Relaxed point defects in Sc2Fe3Co (R-3m)

Each is one defect in a periodic cell, named by the atoms that it adds and removes. Nearby atoms may have rearranged, and its site needn't be the most stable one. Unless it was free, the lattice is the bulk crystal's, which may come from another functional.

One Sc vacancy (Co8Fe24Sc15, net moment 56.9 μB), relaxed in r2SCAN:
47
Lattice="-4.996 2.8845 8.0379 -4.996 -2.8845 -8.0379 0 -5.7689 8.0379" pbc="T T T"
Co -4.996 -2.884 -8.033
Fe -1.243 -0.717 -2.001
Sc -4.996 -2.884 -0.66
Co -7.489 -4.324 -0.006
Co -2.503 -4.324 -0.006
Co -4.996 -0.006 -0.006
Sc -4.996 -5.752 0.512
Sc -7.479 -1.451 0.512
Sc -2.513 -1.451 0.512
Fe -7.492 -5.769 2.009
Fe -2.5 -5.769 2.009
Fe -8.742 -3.604 2.009
Fe -6.239 -3.602 2.012
Fe -3.753 -3.602 2.012
Fe -1.25 -3.604 2.009
Fe -4.996 -1.449 2.012
Fe -6.246 0.719 2.009
Fe -3.746 0.719 2.009
Sc -4.996 -5.96 3.584
Sc -7.659 -1.347 3.584
Sc -2.333 -1.347 3.584
Co -4.996 -2.884 4.013
Sc -7.479 -4.318 4.503
Sc -2.513 -4.318 4.503
Sc -4.996 -0.018 4.503
Fe -6.275 -6.469 6.04
Fe -3.717 -6.469 6.04
Fe -4.996 -4.33 6.017
Fe 0 -4.334 6.037
Fe -8.74 -2.2 6.04
Fe -6.248 -2.162 6.017
Fe -3.744 -2.162 6.017
Fe -1.252 -2.2 6.04
Fe -7.461 0.016 6.04
Fe -2.531 0.016 6.04
Fe -3.753 2.167 6.037
Sc -7.494 -4.327 7.536
Sc -2.498 -4.327 7.536
Sc -4.996 0 7.536
Sc -4.996 -2.884 8.537
Fe -8.738 -5.045 10.022
Fe -1.254 -5.045 10.022
Fe -4.996 1.437 10.022
Sc -4.996 -2.884 11.554
Co -7.459 -4.307 12.066
Co -2.533 -4.307 12.066
Co -4.996 -0.04 12.066

One Fe vacancy (Co8Fe23Sc16, net moment 52.6 μB), relaxed in r2SCAN:
47
Lattice="-4.996 2.8845 8.0379 -4.996 -2.8845 -8.0379 0 -5.7689 8.0379" pbc="T T T"
Fe -3.753 -2.166 -6.034
Co -4.988 -5.756 -4.011
Sc -5.018 -2.888 -3.537
Fe -6.239 -5.039 -2.004
Fe -3.738 -5.039 -1.97
Fe -6.239 -0.729 -2.015
Sc -5.018 -2.88 -0.482
Co -7.494 -4.326 0.004
Co -2.498 -4.336 0.017
Co -4.988 -0.013 -0.008
Sc -5.006 -5.769 0.501
Sc -2.498 -1.461 0.515
Sc -7.494 -1.439 0.5
Fe -2.498 -5.769 2.009
Fe -8.737 -3.598 2.014
Fe -6.251 -3.598 2.014
Fe -3.753 -3.602 2.015
Fe -4.996 -1.442 2.009
Fe 0 -1.442 2.009
Fe -6.239 0.718 2.004
Fe -3.741 0.713 2.005
Fe -1.255 0.713 2.005
Sc -5.006 -5.769 3.518
Sc -7.494 -1.424 3.504
Sc -2.498 -1.445 3.519
Co -5.004 -2.872 4.027
Co -2.498 1.441 4.015
Sc -7.494 -4.305 4.518
Sc -2.498 -4.333 4.525
Sc -4.974 -0.004 4.501
Fe -3.738 -6.499 5.989
Fe -4.996 -4.327 6.028
Fe 0 -4.327 6.028
Fe -3.753 -2.155 6.034
Fe -2.498 0 6.028
Fe -3.753 2.155 6.023
Fe -6.254 -2.155 6.068
Sc -7.494 -4.32 7.532
Sc -2.498 -4.348 7.539
Sc -4.974 0.004 7.556
Co -5.004 2.872 8.03
Sc -4.986 -2.884 8.538
Fe -2.498 -2.884 10.047
Fe -6.239 -0.718 10.053
Sc -4.986 -2.885 11.556
Co -7.494 -4.318 12.039
Fe -6.254 -3.614 14.026

One Co vacancy (Co7Fe24Sc16, net moment 53.5 μB), relaxed in r2SCAN:
47
Lattice="-4.996 2.8845 8.0379 -4.996 -2.8845 -8.0379 0 -5.7689 8.0379" pbc="T T T"
Fe -4.996 -4.316 -6.022
Fe -6.236 -2.169 -6.022
Fe -3.756 -2.169 -6.022
Co -2.498 -1.442 -4.019
Sc -4.996 -2.884 -3.528
Sc -4.996 -2.884 -0.509
Co -2.498 -4.327 0
Co -4.996 0 0
Sc -4.996 -5.734 0.495
Sc -7.464 -1.46 0.495
Sc -2.528 -1.46 0.495
Fe -7.487 -5.771 2.006
Fe -2.505 -5.771 2.006
Fe -8.741 -3.598 2.006
Fe -6.244 -3.605 2.005
Fe -3.748 -3.605 2.005
Fe -1.251 -3.598 2.006
Fe -4.996 -1.444 2.005
Fe -6.25 0.716 2.006
Fe -3.742 0.716 2.006
Sc -4.996 -5.767 3.514
Sc -7.492 -1.443 3.514
Sc -2.5 -1.443 3.514
Co -4.996 -2.884 4.019
Co 0 -2.884 4.019
Co -2.498 1.442 4.019
Sc -7.492 -4.326 4.524
Sc -2.5 -4.326 4.524
Sc -4.996 -0.002 4.524
Fe -6.25 -6.485 6.032
Fe -3.742 -6.485 6.032
Fe -4.996 -4.325 6.033
Fe -8.741 -2.171 6.032
Fe -6.244 -2.164 6.033
Fe -3.748 -2.164 6.033
Fe -1.251 -2.171 6.032
Fe -7.487 0.002 6.032
Fe -2.505 0.002 6.032
Sc -7.464 -4.309 7.543
Sc -2.528 -4.309 7.543
Sc -4.996 -0.035 7.543
Co -2.498 -1.442 8.038
Sc -4.996 -2.884 8.547
Sc -4.996 -2.884 11.566
Fe -6.236 -3.6 14.06
Fe -3.756 -3.6 14.06
Fe -4.996 -1.453 14.06
